Relaxed surfaces of PtPd2Sn3 (P63/mmc)

Miller indices refer to the conventional cell with roughly a = 4.1 Å, c = 16.6 Å. A slab's termination, or an adsorbate's site, needn't be the most stable one. Unless it was free, the lattice is the bulk crystal's, which may come from another functional.

A (0001) slab (4 Pd, 2 Pt and 6 Sn atoms), relaxed in RPBE with the first 6 atoms held:
12
Lattice="4.1947 0 0 -2.0973 3.6327 0 0 0 29.6144" pbc="T T F"
Sn 2.097 1.211 11.36
Pt 0 0 12.726
Sn 0 2.422 14.091
Pd 0 0 15.523
Sn 2.097 1.211 16.917
Pd 0 0 18.311
Pd 0 0 7.153
Sn 0 2.422 8.382
Pd 0 0 9.922
Sn 0 2.422 19.735
Pt 0 0 21.23
Sn 2.097 1.211 22.422

A (0001) slab with C added as an adsorbate (1 C, 12 Pd, 6 Pt and 18 Sn atoms), relaxed in RPBE with the first 27 atoms held:
37
Lattice="0 7.2654 0 -6.292 3.6327 0 0 0 29.6144" pbc="T T F"
Sn -2.097 1.211 5.943
Sn -4.195 4.844 5.943
Sn 0 4.844 5.943
Pt 0 0 7.135
Pt -2.097 3.633 7.135
Pt -4.195 7.265 7.135
Sn -4.195 2.422 8.629
Sn 0 2.422 8.629
Sn -2.097 6.055 8.629
Pd 0 0 10.053
Pd -2.097 3.633 10.053
Pd -4.195 7.265 10.053
Sn -2.097 1.211 11.447
Sn -4.195 4.844 11.447
Sn 0 4.844 11.447
Pd 0 0 12.841
Pd -2.097 3.633 12.841
Pd -4.195 7.265 12.841
Sn -4.195 2.422 14.273
Sn 0 2.422 14.273
Sn -2.097 6.055 14.273
Pt 0 0 15.639
Pt -2.097 3.633 15.639
Pt -4.195 7.265 15.639
Sn -2.097 1.211 17.005
Sn -4.195 4.844 17.005
Sn 0 4.844 17.005
Pd -0.08 0.046 18.455
Pd -2.097 3.54 18.455
Pd -4.114 7.312 18.455
Sn -4.401 2.541 19.811
Sn -2.097 5.816 19.811
Sn -6.085 6.174 19.811
Pd -0.614 0.355 21.228
Pd -2.097 2.923 21.228
Pd -3.58 7.62 21.228
C -2.097 1.211 22.077

A (0001) slab with C added as an adsorbate (1 C, 12 Pd, 6 Pt and 18 Sn atoms), relaxed in RPBE with the first 27 atoms held:
37
Lattice="0 7.2654 0 -6.292 3.6327 0 0 0 29.6144" pbc="T T F"
Sn -2.097 1.211 5.943
Sn -4.195 4.844 5.943
Sn 0 4.844 5.943
Pt 0 0 7.135
Pt -2.097 3.633 7.135
Pt -4.195 7.265 7.135
Sn -4.195 2.422 8.629
Sn 0 2.422 8.629
Sn -2.097 6.055 8.629
Pd 0 0 10.053
Pd -2.097 3.633 10.053
Pd -4.195 7.265 10.053
Sn -2.097 1.211 11.447
Sn -4.195 4.844 11.447
Sn 0 4.844 11.447
Pd 0 0 12.841
Pd -2.097 3.633 12.841
Pd -4.195 7.265 12.841
Sn -4.195 2.422 14.273
Sn 0 2.422 14.273
Sn -2.097 6.055 14.273
Pt 0 0 15.639
Pt -2.097 3.633 15.639
Pt -4.195 7.265 15.639
Sn -2.097 1.211 17.005
Sn -4.195 4.844 17.005
Sn 0 4.844 17.005
Pd -2.263 3.729 18.502
Pd 0 7.074 18.502
Pd -4.029 7.361 18.502
Sn 0 2.422 19.18
Sn -4.195 2.422 20.205
Sn -2.097 6.055 20.205
Pd 0 0.564 21.227
Pd -1.609 3.351 21.227
Pd -4.683 6.983 21.227
C 0 2.422 21.797

A (0001) slab (12 Pd, 6 Pt and 18 Sn atoms), relaxed in RPBE with the first 27 atoms held:
36
Lattice="0 7.2654 0 -6.292 3.6327 0 0 0 29.6144" pbc="T T F"
Sn -2.097 1.211 5.943
Sn -4.195 4.844 5.943
Sn 0 4.844 5.943
Pt 0 0 7.135
Pt -2.097 3.633 7.135
Pt -4.195 7.265 7.135
Sn -4.195 2.422 8.629
Sn 0 2.422 8.629
Sn -2.097 6.055 8.629
Pd 0 0 10.053
Pd -2.097 3.633 10.053
Pd -4.195 7.265 10.053
Sn -2.097 1.211 11.447
Sn -4.195 4.844 11.447
Sn 0 4.844 11.447
Pd 0 0 12.841
Pd -2.097 3.633 12.841
Pd -4.195 7.265 12.841
Sn -4.195 2.422 14.273
Sn 0 2.422 14.273
Sn -2.097 6.055 14.273
Pt 0 0 15.639
Pt -2.097 3.633 15.639
Pt -4.195 7.265 15.639
Sn -2.097 1.211 17.005
Sn -4.195 4.844 17.005
Sn 0 4.844 17.005
Pd -6.268 3.619 18.398
Pd -2.097 3.66 18.398
Pd -4.218 7.252 18.398
Sn -4.662 2.692 20.367
Sn -2.097 5.515 20.367
Sn -5.825 6.324 20.367
Pd -0.651 0.376 21.037
Pd -2.097 2.881 21.037
Pd -3.544 7.641 21.037

A (0001) slab with CH3 added as an adsorbate (1 C, 3 H, 12 Pd, 6 Pt and 18 Sn atoms), relaxed in RPBE with the first 27 atoms held:
40
Lattice="0 7.2654 0 -6.292 3.6327 0 0 0 29.6144" pbc="T T F"
Pd 0 0 5.903
Pd -2.097 3.633 5.903
Pd -4.195 7.265 5.903
Sn -4.195 2.422 7.132
Sn 0 2.422 7.132
Sn -2.097 6.055 7.132
Pd 0 0 8.672
Pd -2.097 3.633 8.672
Pd -4.195 7.265 8.672
Sn -2.097 1.211 10.11
Sn -4.195 4.844 10.11
Sn 0 4.844 10.11
Pt 0 0 11.476
Pt -2.097 3.633 11.476
Pt -4.195 7.265 11.476
Sn -4.195 2.422 12.841
Sn 0 2.422 12.841
Sn -2.097 6.055 12.841
Pd 0 0 14.273
Pd -2.097 3.633 14.273
Pd -4.195 7.265 14.273
Sn -2.097 1.211 15.667
Sn -4.195 4.844 15.667
Sn 0 4.844 15.667
Pd 0 0 17.061
Pd -2.097 3.633 17.061
Pd -4.195 7.265 17.061
Sn -0.023 2.435 18.464
Sn -2.075 6.067 18.463
Sn -4.195 9.661 18.464
Pt -6.201 3.686 19.941
Pt -2.191 3.686 19.942
Pt -4.195 7.158 19.942
Sn -2.098 1.211 21.015
Sn 0 4.843 21.015
Sn -4.196 4.843 21.317
C -4.204 4.838 23.527
H -4.206 3.801 23.884
H -5.103 5.355 23.884
H -3.308 5.355 23.893

A (0001) slab with CH3 added as an adsorbate (1 C, 3 H, 12 Pd, 6 Pt and 18 Sn atoms), relaxed in RPBE with the first 27 atoms held:
40
Lattice="0 7.2654 0 -6.292 3.6327 0 0 0 29.6144" pbc="T T F"
Sn -2.097 1.211 5.943
Sn -4.195 4.844 5.943
Sn 0 4.844 5.943
Pt 0 0 7.135
Pt -2.097 3.633 7.135
Pt -4.195 7.265 7.135
Sn -4.195 2.422 8.629
Sn 0 2.422 8.629
Sn -2.097 6.055 8.629
Pd 0 0 10.053
Pd -2.097 3.633 10.053
Pd -4.195 7.265 10.053
Sn -2.097 1.211 11.447
Sn -4.195 4.844 11.447
Sn 0 4.844 11.447
Pd 0 0 12.841
Pd -2.097 3.633 12.841
Pd -4.195 7.265 12.841
Sn -4.195 2.422 14.273
Sn 0 2.422 14.273
Sn -2.097 6.055 14.273
Pt 0 0 15.639
Pt -2.097 3.633 15.639
Pt -4.195 7.265 15.639
Sn -2.097 1.211 17.005
Sn -4.195 4.844 17.005
Sn 0 4.844 17.005
Pd -6.286 3.735 18.4
Pd -4.251 7.269 18.415
Pd -2.009 3.539 18.58
Sn -2.099 6.061 19.695
Sn -4.267 2.502 19.808
Sn -6.146 6.163 20.039
Pd -0.103 7.29 21.103
Pd -4.001 7.386 21.15
Pd -2.135 2.076 21.307
C -2.868 8.4 23.124
H -3.618 7.581 23.268
H -3.268 2.011 23.649
H -1.955 8.039 23.613
